Relaxed surfaces of TlSb2Ni17Nb3Ta2 (P4/mmm)

Miller indices refer to the conventional cell with roughly a = 3.6 Å, c = 27.0 Å. A slab's termination, or an adsorbate's site, needn't be the most stable one. Unless it was free, the lattice is the bulk crystal's, which may come from another functional.

A (001) slab (6 Nb, 34 Ni, 4 Sb, 4 Ta and 2 Tl atoms), relaxed in r2SCAN:
50
Lattice="3.5985 0 0 0 7.197 0 0 0 42.0082" pbc="T T F"
Tl 1.799 1.799 7.647
Sb 0 0.022 9.886
Sb 0 3.576 9.886
Ni 0 5.398 11.747
Ni 0 1.799 11.777
Ni 1.799 3.601 11.765
Ni 1.799 7.195 11.765
Ni 1.799 1.799 13.541
Ni 1.799 5.398 13.533
Nb 0 3.601 13.591
Nb 0 7.194 13.591
Ni 0 1.799 15.454
Ni 1.799 3.599 15.453
Ni 0 5.398 15.453
Ni 1.799 7.196 15.453
Ni 0 0 17.288
Ta 1.799 1.799 17.291
Ni 0 3.598 17.288
Ta 1.799 5.398 17.292
Ni 1.799 0 19.146
Ni 0 1.799 19.145
Ni 1.799 3.599 19.146
Ni 0 5.398 19.145
Nb 0 0 21.004
Ni 1.799 1.799 21.004
Nb 0 3.599 21.004
Ni 1.799 5.398 21.004
Ni 1.799 0 22.863
Ni 0 1.799 22.863
Ni 1.799 3.599 22.863
Ni 0 5.398 22.863
Ni 0 0 24.72
Ta 1.799 1.799 24.716
Ni 0 3.599 24.72
Ta 1.799 5.398 24.717
Ni 1.799 0.001 26.555
Ni 0 1.799 26.555
Ni 1.799 3.598 26.555
Ni 0 5.398 26.554
Nb 0 0.003 28.417
Nb 0 3.596 28.417
Ni 1.799 1.799 28.475
Ni 1.799 5.398 28.467
Ni 1.799 0.002 30.243
Ni 1.799 3.596 30.243
Ni 0 5.398 30.231
Ni 0 1.799 30.261
Sb 0 3.621 32.122
Sb 0 7.175 32.122
Tl 1.799 5.398 34.361

A (101) slab (9 Nb, 51 Ni, 6 Sb, 6 Ta and 3 Tl atoms), relaxed in r2SCAN with the first 31 atoms held:
75
Lattice="3.5985 0 0 0 27.346 0 0 0 26.4967" pbc="T T F"
Ta 1.799 16.88 11.184
Ni 1.799 3.797 11.262
Ni 0 18.707 11.427
Nb 0 5.622 11.505
Ni 1.799 7.455 11.748
Ni 1.799 20.616 11.68
Ni 0 22.365 11.912
Ni 0 9.281 11.99
Ni 1.799 11.119 12.234
Nb 0 12.963 12.479
Tl 1.799 26.636 12.479
Ni 1.799 14.806 12.724
Ni 0 3.56 13.046
Ni 0 16.644 12.968
Ni 1.799 18.47 13.21
Ni 1.799 5.309 13.278
Ni 0 7.219 13.532
Nb 0 20.304 13.454
Ni 1.799 22.128 13.696
Ta 1.799 9.046 13.774
Sb 0 23.976 13.941
Ni 0 10.882 14.018
Ni 1.799 12.726 14.263
Ni 0 14.569 14.507
Sb 0 1.476 14.584
Ni 1.799 3.324 14.83
Ta 1.799 16.406 14.751
Ni 0 18.233 14.994
Nb 0 5.148 15.072
Ni 1.799 20.143 15.247
Ni 1.799 6.982 15.315
Sb 0 4.079 6.072
Ni 1.799 4.396 7.807
Nb 0 6.247 7.932
Tl 1.799 1.706 8.249
Ni 1.799 7.927 8.292
Ni 0 9.786 8.451
Ni 1.799 11.674 8.782
Nb 0 13.458 8.906
Sb 0 23.764 9.194
Ni 1.799 15.209 9.269
Ni 0 4.142 9.437
Ni 0 17.096 9.449
Ni 1.799 5.873 9.705
Ni 1.799 18.999 9.778
Nb 0 20.783 9.911
Ni 0 7.702 10.01
Ta 1.799 9.561 10.173
Ni 1.799 22.565 10.343
Ni 0 11.423 10.46
Ni 1.799 13.212 10.666
Ni 0 14.99 10.947
Sb 0 1.939 11.08
Ni 0 21.9 15.5
Ni 0 8.774 15.578
Ni 1.799 10.588 15.794
Nb 0 12.469 16.118
Tl 1.799 25.9 16.142
Ni 1.799 14.367 16.292
Ni 0 3.213 16.486
Ni 0 16.153 16.557
Ni 1.799 4.938 16.823
Ni 1.799 17.918 16.755
Ni 0 6.802 17.024
Nb 0 19.761 17.056
Ta 1.799 8.556 17.3
Ni 1.799 21.609 17.28
Ni 0 10.319 17.478
Sb 0 23.331 17.69
Ni 1.799 12.242 17.807
Ni 0 14.171 17.996
Ta 1.799 15.909 18.294
Ni 0 17.659 18.472
Ni 1.799 19.464 18.789
Ni 0 21.149 18.98

A (001) slab (3 Nb, 17 Ni, 2 Sb, 2 Ta and 1 Tl atoms), relaxed in r2SCAN with the first 18 atoms held:
25
Lattice="3.5985 0 0 0 3.5985 0 0 0 39.5636" pbc="T T F"
Ni 1.799 0 13.004
Ni 0 1.799 13.004
Ni 0 0 14.846
Ta 1.799 1.799 14.847
Ni 1.799 0 16.7
Ni 0 1.799 16.7
Nb 0 0 18.56
Ni 1.799 1.799 18.56
Ni 1.799 0 20.419
Ni 0 1.799 20.419
Ni 0 0 22.273
Ta 1.799 1.799 22.272
Ni 1.799 0 24.115
Ni 0 1.799 24.115
Nb 0 0 25.965
Ni 1.799 1.799 26.042
Ni 1.799 0 27.805
Ni 0 1.799 27.805
Sb 0 0 7.424
Ni 1.799 0 9.314
Ni 0 1.799 9.314
Nb 0 0 11.146
Ni 1.799 1.799 11.087
Sb 0 0 29.69
Tl 1.799 1.799 31.93

A (110) slab (15 Nb, 85 Ni, 10 Sb, 10 Ta and 5 Tl atoms), relaxed in r2SCAN:
125
Lattice="5.0891 0 0 0 27.1082 0 0 0 27.6227" pbc="T T F"
Ni 1.269 15.322 7.626
Ni 3.82 15.322 7.626
Ni 1.197 4.442 7.72
Ni 3.892 4.442 7.72
Ni 1.263 7.991 7.687
Ni 3.826 7.991 7.687
Tl 0 0.153 8.534
Sb 2.545 2.564 8.637
Ni 2.545 17.173 8.622
Ni 2.545 9.78 8.734
Ni 0 13.488 8.668
Nb 2.545 20.734 8.698
Ni 0 20.791 8.692
Ni 0 6.206 8.771
Nb 2.545 6.155 8.823
Ta 0 9.815 8.847
Nb 2.545 13.446 8.761
Ta 0 17.168 8.75
Sb 2.545 24.642 9.018
Ni 1.291 22.597 9.769
Ni 3.798 22.597 9.769
Ni 1.281 18.996 9.892
Ni 3.808 18.996 9.892
Ni 1.274 11.658 9.96
Ni 3.815 11.658 9.96
Ni 1.276 15.34 10.016
Ni 3.813 15.34 10.016
Ni 1.265 8.013 10.138
Ni 3.824 8.013 10.138
Ni 1.284 4.302 10.172
Ni 3.805 4.302 10.172
Sb 0 24.592 10.922
Nb 0 20.874 11.139
Ni 2.545 20.933 11.128
Nb 0 13.499 11.214
Ni 0 17.196 11.221
Ta 2.545 17.204 11.184
Tl 2.545 0.101 11.254
Nb 0 6.152 11.343
Ni 0 9.852 11.322
Ta 2.545 9.863 11.285
Ni 2.545 13.511 11.256
Sb 0 2.45 11.359
Ni 2.545 6.089 11.379
Ni 1.263 22.722 12.401
Ni 3.826 22.722 12.401
Ni 1.271 15.377 12.52
Ni 3.818 15.377 12.52
Ni 1.274 19.055 12.469
Ni 3.815 19.055 12.469
Ni 1.278 8.017 12.627
Ni 3.811 8.017 12.627
Ni 1.27 11.696 12.563
Ni 3.819 11.696 12.563
Ni 1.266 4.315 12.681
Ni 3.824 4.315 12.681
Sb 2.545 24.609 13.64
Nb 2.545 20.939 13.705
Ni 0 20.985 13.71
Tl 0 0 13.811
Ni 0 13.554 13.811
Nb 2.545 13.554 13.811
Ta 0 17.24 13.763
Ni 2.545 17.236 13.76
Ni 0 6.124 13.913
Nb 2.545 6.169 13.917
Ta 0 9.868 13.86
Ni 2.545 9.872 13.862
Sb 2.545 2.499 13.982
Ni 1.266 22.794 14.941
Ni 3.824 22.794 14.941
Ni 1.278 19.091 14.996
Ni 3.811 19.091 14.996
Ni 1.271 11.732 15.103
Ni 3.818 11.732 15.103
Ni 1.27 15.412 15.06
Ni 3.819 15.412 15.06
Ni 1.263 4.386 15.222
Ni 3.826 4.386 15.222
Ni 1.274 8.053 15.154
Ni 3.815 8.053 15.154
Ni 2.545 21.019 16.244
Ta 2.545 17.245 16.338
Ni 0 17.256 16.3
Nb 0 20.956 16.279
Sb 0 24.658 16.264
Ni 0 9.912 16.402
Ta 2.545 9.904 16.438
Nb 0 13.609 16.409
Ni 2.545 13.597 16.367
Tl 2.545 27.008 16.369
Nb 0 6.234 16.484
Ni 2.545 6.176 16.495
Sb 0 2.516 16.701
Ni 1.265 19.095 17.484
Ni 3.824 19.095 17.484
Ni 1.284 22.806 17.451
Ni 3.805 22.806 17.451
Ni 1.276 11.768 17.607
Ni 3.813 11.768 17.607
Ni 1.281 8.112 17.73
Ni 3.808 8.112 17.73
Ni 1.274 15.45 17.663
Ni 3.815 15.45 17.663
Ni 1.291 4.511 17.853
Ni 3.798 4.511 17.853
Sb 2.545 2.466 18.605
Ta 0 17.293 18.776
Nb 2.545 20.953 18.799
Ni 0 6.318 18.931
Nb 2.545 6.374 18.925
Ta 0 9.94 18.873
Nb 2.545 13.662 18.862
Ni 2.545 17.328 18.889
Ni 0 20.902 18.851
Ni 2.545 9.935 19.001
Ni 0 13.621 18.955
Sb 2.545 24.544 18.985
Tl 0 26.955 19.089
Ni 1.263 19.117 19.936
Ni 3.826 19.117 19.936
Ni 1.197 22.666 19.903
Ni 3.892 22.666 19.903
Ni 1.269 11.786 19.996
Ni 3.82 11.786 19.996

A (114) slab (15 Nb, 85 Ni, 10 Sb, 10 Ta and 5 Tl atoms), relaxed in r2SCAN:
125
Lattice="5.0891 0 0 0 28.9559 0 0 0 26.5831" pbc="T T F"
Ni 0 16.223 7.723
Ni 1.282 6.315 7.802
Ni 3.807 6.315 7.802
Ta 2.545 16.256 7.811
Sb 2.545 23.74 7.924
Ni 2.545 4.191 8.074
Nb 0 4.18 8.158
Ni 1.231 14.146 8.183
Ni 3.858 14.146 8.183
Tl 0 26.457 8.204
Nb 2.545 11.949 8.606
Ni 0 11.98 8.576
Ni 1.353 21.66 8.614
Ni 3.736 21.66 8.614
Ni 1.303 2.08 8.652
Ni 3.787 2.08 8.652
Nb 0 19.587 8.952
Ni 2.545 19.622 9.042
Sb 2.545 28.79 9.006
Ni 1.227 9.808 9.053
Ni 3.862 9.808 9.053
Ni 0 7.672 9.394
Ta 2.545 7.628 9.528
Ni 1.276 17.475 9.513
Ni 3.813 17.475 9.513
Ni 1.261 5.399 10.022
Ni 3.828 5.399 10.022
Ta 0 15.321 10.022
Ni 2.545 15.302 10.005
Sb 0 23.178 10.001
Ni 0 3.141 10.433
Nb 2.545 3.244 10.43
Ni 1.286 13.133 10.509
Ni 3.803 13.133 10.509
Tl 2.545 25.584 10.74
Nb 0 10.98 10.892
Ni 2.545 10.952 10.895
Ni 1.23 20.83 10.881
Ni 3.859 20.83 10.881
Ni 1.281 1.018 10.956
Ni 3.808 1.018 10.956
Ni 1.27 8.797 11.409
Ni 3.819 8.797 11.409
Nb 2.545 18.742 11.383
Ni 0 18.77 11.405
Sb 0 27.793 11.392
Ta 0 6.641 11.818
Ni 2.545 6.626 11.854
Ni 1.272 16.535 11.905
Ni 3.817 16.535 11.905
Ni 1.267 4.436 12.338
Ni 3.822 4.436 12.338
Ni 0 14.361 12.388
Ta 2.545 14.362 12.394
Sb 2.545 22.133 12.647
Nb 0 2.233 12.82
Ni 2.545 2.176 12.789
Ni 1.266 12.179 12.838
Ni 3.823 12.179 12.838
Ni 1.269 0.049 13.313
Ni 3.82 0.049 13.313
Ni 0 10.006 13.292
Nb 2.545 10.006 13.292
Ni 1.269 19.963 13.27
Ni 3.82 19.963 13.27
Tl 0 24.484 13.292
Ni 1.266 7.832 13.745
Ni 3.823 7.832 13.745
Nb 0 17.779 13.763
Ni 2.545 17.836 13.794
Sb 2.545 26.835 13.936
Ta 2.545 5.65 14.189
Ni 0 5.651 14.195
Ni 1.267 15.576 14.245
Ni 3.822 15.576 14.245
Ni 1.272 3.477 14.678
Ni 3.817 3.477 14.678
Ni 2.545 13.386 14.729
Ta 0 13.371 14.766
Ni 0 1.242 15.178
Nb 2.545 1.27 15.2
Ni 1.27 11.215 15.174
Ni 3.819 11.215 15.174
Sb 0 21.175 15.191
Ni 1.281 18.993 15.627
Ni 3.808 18.993 15.627
Nb 0 9.032 15.691
Ni 2.545 9.06 15.689
Ni 1.23 28.138 15.702
Ni 3.859 28.138 15.702
Tl 2.545 23.384 15.843
Ni 1.286 6.879 16.074
Ni 3.803 6.879 16.074
Nb 2.545 16.768 16.153
Ni 0 16.871 16.15
Ta 0 4.691 16.561
Ni 2.545 4.709 16.578
Ni 1.261 14.613 16.561
Ni 3.828 14.613 16.561
Sb 0 25.79 16.582
Ni 1.276 2.537 17.071
Ni 3.813 2.537 17.071
Ta 2.545 12.384 17.055
Ni 0 12.339 17.189
Ni 2.545 0.39 17.541
Ni 1.227 10.203 17.53
Ni 3.862 10.203 17.53
Nb 0 0.424 17.631
Sb 2.545 20.178 17.578
Ni 1.303 17.932 17.931
Ni 3.787 17.932 17.931
Ni 0 8.032 18.007
Nb 2.545 8.063 17.977
Ni 1.353 27.308 17.97
Ni 3.736 27.308 17.97
Ni 1.231 5.866 18.4
Ni 3.858 5.866 18.4
Nb 0 15.832 18.426
Tl 0 22.511 18.379
Ni 2.545 15.821 18.51
Sb 2.545 25.228 18.659
Ta 2.545 3.756 18.772
Ni 1.282 13.697 18.781
Ni 3.807 13.697 18.781
Ni 0 3.789 18.86

A (113) slab (15 Nb, 85 Ni, 10 Sb, 10 Ta and 5 Tl atoms), relaxed in r2SCAN with the first 48 atoms held:
125
Lattice="5.0891 0 0 2.5445 28.1625 0 0 0 27.0064" pbc="T T F"
Ni 1.272 2.423 11.348
Ni 3.817 2.423 11.348
Tl 2.545 26.093 11.405
Ni 3.817 21.602 11.462
Ni 6.361 21.602 11.462
Ta 2.545 8.094 11.624
Ni 5.089 8.093 11.623
Ni 1.272 13.802 11.909
Ni 3.817 13.802 11.909
Sb 2.545 0.284 12.068
Nb 2.545 19.485 12.188
Ni 5.089 19.559 12.209
Ni 1.272 5.975 12.349
Ni 3.817 5.975 12.349
Ni 2.545 11.667 12.63
Nb 5.089 11.667 12.63
Ni 3.817 17.36 12.911
Ni 6.361 17.36 12.911
Nb 2.545 3.849 13.072
Ni 5.089 3.776 13.051
Sb 2.545 23.051 13.192
Ni 1.272 9.532 13.35
Ni 3.817 9.532 13.35
Ta 2.545 15.241 13.636
Ni 5.089 15.242 13.636
Ni 1.272 1.733 13.798
Ni 3.817 1.733 13.798
Ni 3.817 20.912 13.911
Ni 6.361 20.912 13.911
Tl 5.089 25.404 13.854
Ni 2.545 7.403 14.072
Ta 5.089 7.404 14.073
Ni 1.272 13.113 14.359
Ni 3.817 13.113 14.359
Sb 2.545 27.757 14.517
Nb 5.089 18.796 14.637
Ni 2.545 18.869 14.658
Ni 1.272 5.285 14.798
Ni 3.817 5.285 14.798
Nb 2.545 10.978 15.079
Ni 5.089 10.978 15.079
Ni 3.817 16.67 15.36
Ni 6.361 16.67 15.36
Ni 2.545 3.086 15.5
Nb 5.089 3.16 15.521
Sb 5.089 22.361 15.641
Ni 1.272 8.843 15.8
Ni 3.817 8.843 15.8
Ni 1.263 7.346 7.637
Ni 3.826 7.346 7.637
Ni 2.545 12.999 7.808
Nb 5.089 13.039 7.846
Ni 5.089 5.265 8.141
Nb 2.545 5.272 8.223
Ni 3.801 18.638 8.176
Ni 6.377 18.638 8.176
Sb 2.545 24.292 8.412
Ni 1.307 10.963 8.488
Ni 3.782 10.963 8.488
Ni 5.089 16.634 8.703
Ta 2.545 16.578 8.824
Tl 5.089 26.936 8.803
Ni 1.248 3.233 8.945
Ni 3.841 3.233 8.945
Ni 2.545 8.862 9.077
Ni 3.731 22.208 9.119
Ni 6.447 22.208 9.119
Ta 5.089 8.843 9.207
Ni 3.831 14.488 9.411
Ni 6.347 14.488 9.411
Sb 5.089 1.054 9.525
Ni 2.545 20.177 9.674
Nb 5.089 20.171 9.72
Ni 1.284 6.679 9.946
Ni 3.805 6.679 9.946
Ni 5.089 12.314 10.15
Nb 2.545 12.371 10.161
Ni 3.811 18.015 10.514
Ni 6.367 18.015 10.514
Sb 5.089 23.777 10.466
Ni 2.545 4.479 10.599
Nb 5.089 4.576 10.586
Ni 1.282 10.216 10.932
Ni 3.807 10.216 10.932
Ta 5.089 15.919 11.141
Ni 2.545 15.912 11.193
Ni 2.545 14.541 16.077
Ta 5.089 14.531 16.118
Ni 1.299 1.09 16.198
Ni 3.79 1.09 16.198
Ni 3.811 20.222 16.363
Ni 6.367 20.222 16.363
Tl 2.545 24.611 16.43
Ta 2.545 6.705 16.54
Ni 5.089 6.747 16.541
Ni 1.28 12.421 16.76
Ni 3.809 12.421 16.76
Nb 2.545 18.056 17.097
Ni 5.089 18.156 17.126
Sb 5.089 27.003 17.218
Ni 1.268 4.598 17.276
Ni 3.821 4.598 17.276
Nb 5.089 10.247 17.525
Ni 2.545 10.221 17.65
Ni 3.829 15.931 17.841
Ni 6.349 15.931 17.841
Ni 5.089 2.472 17.918
Nb 2.545 2.507 17.994
Ni 1.311 8.099 18.228
Ni 3.778 8.099 18.228
Sb 2.545 21.558 18.217
Ta 2.545 13.854 18.449
Ni 1.193 0.462 18.514
Ni 3.896 0.462 18.514
Ni 5.089 13.811 18.569
Ta 5.089 6.035 18.812
Ni 3.807 19.376 18.772
Ni 6.371 19.376 18.772
Ni 2.545 6.047 18.902
Tl 5.089 23.844 18.953
Ni 1.281 11.787 19.08
Ni 3.808 11.787 19.08
Sb 2.545 26.574 19.29
Nb 5.089 17.308 19.422
Ni 2.545 17.401 19.457

A (102) slab (9 Nb, 51 Ni, 6 Sb, 6 Ta and 3 Tl atoms), relaxed in r2SCAN with the first 40 atoms held:
75
Lattice="3.5985 0 0 0 28.0473 0 0 0 28.8183" pbc="T T F"
Ni 1.799 18.47 11.726
Nb 0 5.019 11.878
Ni 1.799 12.639 12.04
Tl 1.799 26.662 12.04
Nb 0 20.258 12.201
Ni 1.799 6.807 12.353
Ni 0 14.436 12.517
Ni 1.799 22.037 12.673
Ni 0 8.587 12.826
Ta 1.799 16.227 12.992
Ni 0 2.779 13.145
Sb 0 23.838 13.152
Ni 1.799 10.379 13.302
Ni 0 18.008 13.465
Ni 1.799 4.484 13.598
Nb 0 12.177 13.779
Ni 1.799 19.87 13.96
Ni 0 6.346 14.092
Ni 1.799 13.974 14.256
Sb 0 0.516 14.406
Ni 0 21.575 14.412
Ta 1.799 8.127 14.565
Ni 0 15.766 14.732
Ni 1.799 2.317 14.884
Ni 0 9.918 15.041
Ni 1.799 17.546 15.204
Nb 0 4.096 15.357
Ni 1.799 11.715 15.518
Tl 1.799 25.739 15.518
Nb 0 19.334 15.679
Ni 1.799 5.884 15.831
Ni 0 13.513 15.995
Ni 1.799 21.113 16.151
Ni 0 7.664 16.304
Ta 1.799 15.303 16.47
Ni 0 1.855 16.623
Sb 0 22.914 16.63
Ni 1.799 9.456 16.78
Ni 0 17.085 16.943
Ni 1.799 3.56 17.076
Sb 0 4.257 6.254
Ni 1.799 4.343 8.015
Tl 1.799 1.635 8.139
Nb 0 6.151 8.397
Ni 1.799 7.749 8.984
Ni 0 9.554 9.381
Ni 0 3.863 9.595
Ni 1.799 11.378 9.956
Ni 1.799 5.534 10.11
Nb 0 13.13 10.31
Ni 0 7.284 10.666
Ni 1.799 14.804 10.881
Sb 0 1.452 10.964
Ta 1.799 9.104 11.062
Ni 1.799 3.287 11.316
Ni 0 16.654 11.272
Ni 0 10.909 11.585
Nb 0 11.241 17.333
Ni 1.799 18.93 17.435
Ni 0 5.491 17.494
Ni 1.799 13.095 17.744
Ni 0 20.647 17.916
Ta 1.799 7.212 17.982
Ni 0 14.822 18.227
Ni 0 8.931 18.404
Ni 1.799 16.549 18.645
Ni 1.799 10.803 18.986
Nb 0 18.329 19.19
Ni 0 12.682 19.416
Ni 1.799 20.136 19.606
Ta 1.799 14.367 19.931
Ni 0 16.07 20.318
Sb 0 21.715 20.329
Ni 1.799 17.797 20.863
Ni 0 19.399 21.304

A (100) slab (9 Nb, 51 Ni, 6 Sb, 6 Ta and 3 Tl atoms), relaxed in r2SCAN with the first 25 atoms held:
75
Lattice="3.5985 0 0 0 27.1082 0 0 0 23.8963" pbc="T T F"
Sb 0 2.445 11.049
Ni 1.799 4.308 11.049
Nb 0 6.149 11.049
Ni 1.799 7.998 11.049
Ni 0 9.84 11.049
Ni 1.799 11.694 11.049
Nb 0 13.554 11.049
Ni 1.799 15.414 11.049
Ni 0 17.268 11.049
Ni 1.799 19.11 11.049
Nb 0 20.96 11.049
Ni 1.799 22.8 11.049
Sb 0 24.664 11.049
Tl 1.799 0 12.848
Ni 0 4.308 12.848
Ni 1.799 6.072 12.848
Ni 0 7.998 12.848
Ta 1.799 9.842 12.848
Ni 0 11.694 12.848
Ni 1.799 13.554 12.848
Ni 0 15.414 12.848
Ta 1.799 17.266 12.848
Ni 0 19.11 12.848
Ni 1.799 21.036 12.848
Ni 0 22.8 12.848
Sb 0 3.456 6.262
Sb 0 23.652 6.262
Nb 0 13.554 7.439
Nb 0 6.193 7.454
Ni 1.799 7.974 7.545
Ni 0 9.863 7.472
Ni 0 17.245 7.472
Ni 1.799 19.134 7.545
Nb 0 20.915 7.454
Ni 1.799 11.772 7.556
Ni 1.799 15.336 7.556
Ni 1.799 4.384 7.67
Ni 1.799 22.725 7.67
Tl 1.799 0 9.228
Ni 0 4.387 9.243
Ni 1.799 6.177 9.244
Ta 1.799 9.856 9.204
Ni 1.799 13.554 9.217
Ta 1.799 17.252 9.204
Ni 1.799 20.931 9.244
Ni 0 22.722 9.243
Ni 0 7.991 9.269
Ni 0 11.75 9.253
Ni 0 15.358 9.253
Ni 0 19.118 9.269
Ni 1.799 8.079 14.636
Ni 1.799 11.655 14.644
Ni 1.799 15.453 14.644
Ni 1.799 19.029 14.636
Ni 1.799 4.357 14.665
Nb 0 6.207 14.693
Ni 0 9.851 14.672
Nb 0 13.554 14.719
Ni 0 17.257 14.672
Nb 0 20.902 14.693
Ni 1.799 22.751 14.665
Sb 0 2.589 14.844
Sb 0 24.519 14.844
Tl 1.799 0 16.289
Ni 0 4.58 16.418
Ni 0 8.106 16.371
Ta 1.799 9.863 16.426
Ni 0 11.624 16.362
Ni 1.799 13.554 16.429
Ni 0 15.485 16.362
Ta 1.799 17.245 16.426
Ni 0 19.002 16.371
Ni 0 22.528 16.418
Ni 1.799 6.28 16.451
Ni 1.799 20.828 16.451

A (114) slab (15 Nb, 85 Ni, 10 Sb, 10 Ta and 5 Tl atoms), relaxed in r2SCAN:
125
Lattice="5.0891 0 0 0 28.9559 0 0 0 27.0394" pbc="T T F"
Ta 0 8.494 7.544
Ni 2.545 8.464 7.46
Ni 1.318 6.397 7.94
Ni 3.771 6.397 7.94
Sb 2.545 23.753 8.17
Ni 2.545 4.218 8.343
Nb 0 4.237 8.388
Tl 0 26.487 8.438
Ni 1.269 14.055 8.486
Ni 3.82 14.055 8.486
Nb 2.545 11.914 8.83
Ni 0 11.981 8.754
Ni 1.297 2.114 8.877
Ni 3.792 2.114 8.877
Ni 1.351 21.69 8.875
Ni 3.738 21.69 8.875
Ni 1.264 9.766 9.223
Ni 3.826 9.766 9.223
Nb 0 19.597 9.228
Sb 2.545 28.834 9.205
Ni 2.545 19.636 9.287
Ni 0 7.56 9.747
Ta 2.545 7.596 9.767
Ni 1.315 17.507 9.789
Ni 3.774 17.507 9.789
Ni 2.545 15.403 10.093
Ta 0 15.359 10.241
Ni 1.264 5.396 10.276
Ni 3.826 5.396 10.276
Sb 0 23.198 10.275
Ni 0 3.167 10.663
Nb 2.545 3.242 10.679
Ni 1.283 13.133 10.71
Ni 3.806 13.133 10.71
Tl 2.545 25.602 10.945
Nb 0 10.979 11.102
Ni 2.545 10.958 11.142
Ni 1.227 20.853 11.137
Ni 3.862 20.853 11.137
Ni 1.275 1.023 11.172
Ni 3.814 1.023 11.172
Ni 1.269 8.785 11.649
Ni 3.82 8.785 11.649
Ni 0 18.757 11.621
Nb 2.545 18.757 11.612
Sb 0 27.79 11.624
Ta 0 6.601 12.15
Ni 2.545 6.609 12.145
Ni 1.274 16.55 12.118
Ni 3.815 16.55 12.118
Ta 2.545 14.4 12.511
Ni 1.279 4.425 12.609
Ni 3.81 4.425 12.609
Ni 0 14.382 12.558
Sb 2.545 22.142 12.905
Nb 0 2.229 13.048
Ni 2.545 2.164 13.02
Ni 1.272 12.189 13.03
Ni 3.818 12.189 13.03
Ni 1.266 0.05 13.533
Ni 3.823 0.05 13.533
Ni 0 10.006 13.52
Nb 2.545 10.006 13.52
Ni 1.266 19.962 13.507
Ni 3.823 19.962 13.507
Tl 0 24.484 13.52
Ni 1.272 7.823 14.01
Ni 3.818 7.823 14.01
Nb 0 17.783 13.992
Ni 2.545 17.848 14.02
Sb 2.545 26.825 14.134
Ni 1.279 15.587 14.431
Ni 3.81 15.587 14.431
Ni 0 5.63 14.481
Ta 2.545 5.612 14.528
Ni 1.274 3.462 14.921
Ni 3.815 3.462 14.921
Ta 0 13.411 14.89
Ni 2.545 13.403 14.895
Ni 0 1.255 15.418
Nb 2.545 1.255 15.427
Ni 1.269 11.227 15.391
Ni 3.82 11.227 15.391
Sb 0 21.178 15.416
Nb 0 9.033 15.938
Ni 2.545 9.054 15.897
Ni 1.275 18.988 15.867
Ni 3.814 18.988 15.867
Ni 1.227 28.115 15.902
Ni 3.862 28.115 15.902
Tl 2.545 23.366 16.094
Ni 1.283 6.879 16.329
Ni 3.806 6.879 16.329
Ni 0 16.845 16.376
Nb 2.545 16.77 16.361
Ta 0 4.653 16.799
Ni 1.264 14.616 16.764
Ni 3.826 14.616 16.764
Sb 0 25.77 16.764
Ni 2.545 4.609 16.947
Ni 1.315 2.505 17.25
Ni 3.774 2.505 17.25
Ta 2.545 12.416 17.272
Ni 0 12.452 17.292
Nb 0 0.415 17.811
Ni 2.545 0.376 17.752
Ni 1.264 10.246 17.816
Ni 3.826 10.246 17.816
Sb 2.545 20.134 17.835
Nb 2.545 8.098 18.21
Ni 1.297 17.898 18.163
Ni 3.792 17.898 18.163
Ni 1.351 27.278 18.164
Ni 3.738 27.278 18.164
Ni 0 8.03 18.285
Ni 1.269 5.957 18.553
Ni 3.82 5.957 18.553
Tl 0 22.48 18.602
Nb 0 15.775 18.652
Ni 2.545 15.794 18.697
Sb 2.545 25.215 18.869
Ni 1.318 13.615 19.099
Ni 3.771 13.615 19.099
Ta 0 11.518 19.495
Ni 2.545 11.547 19.579
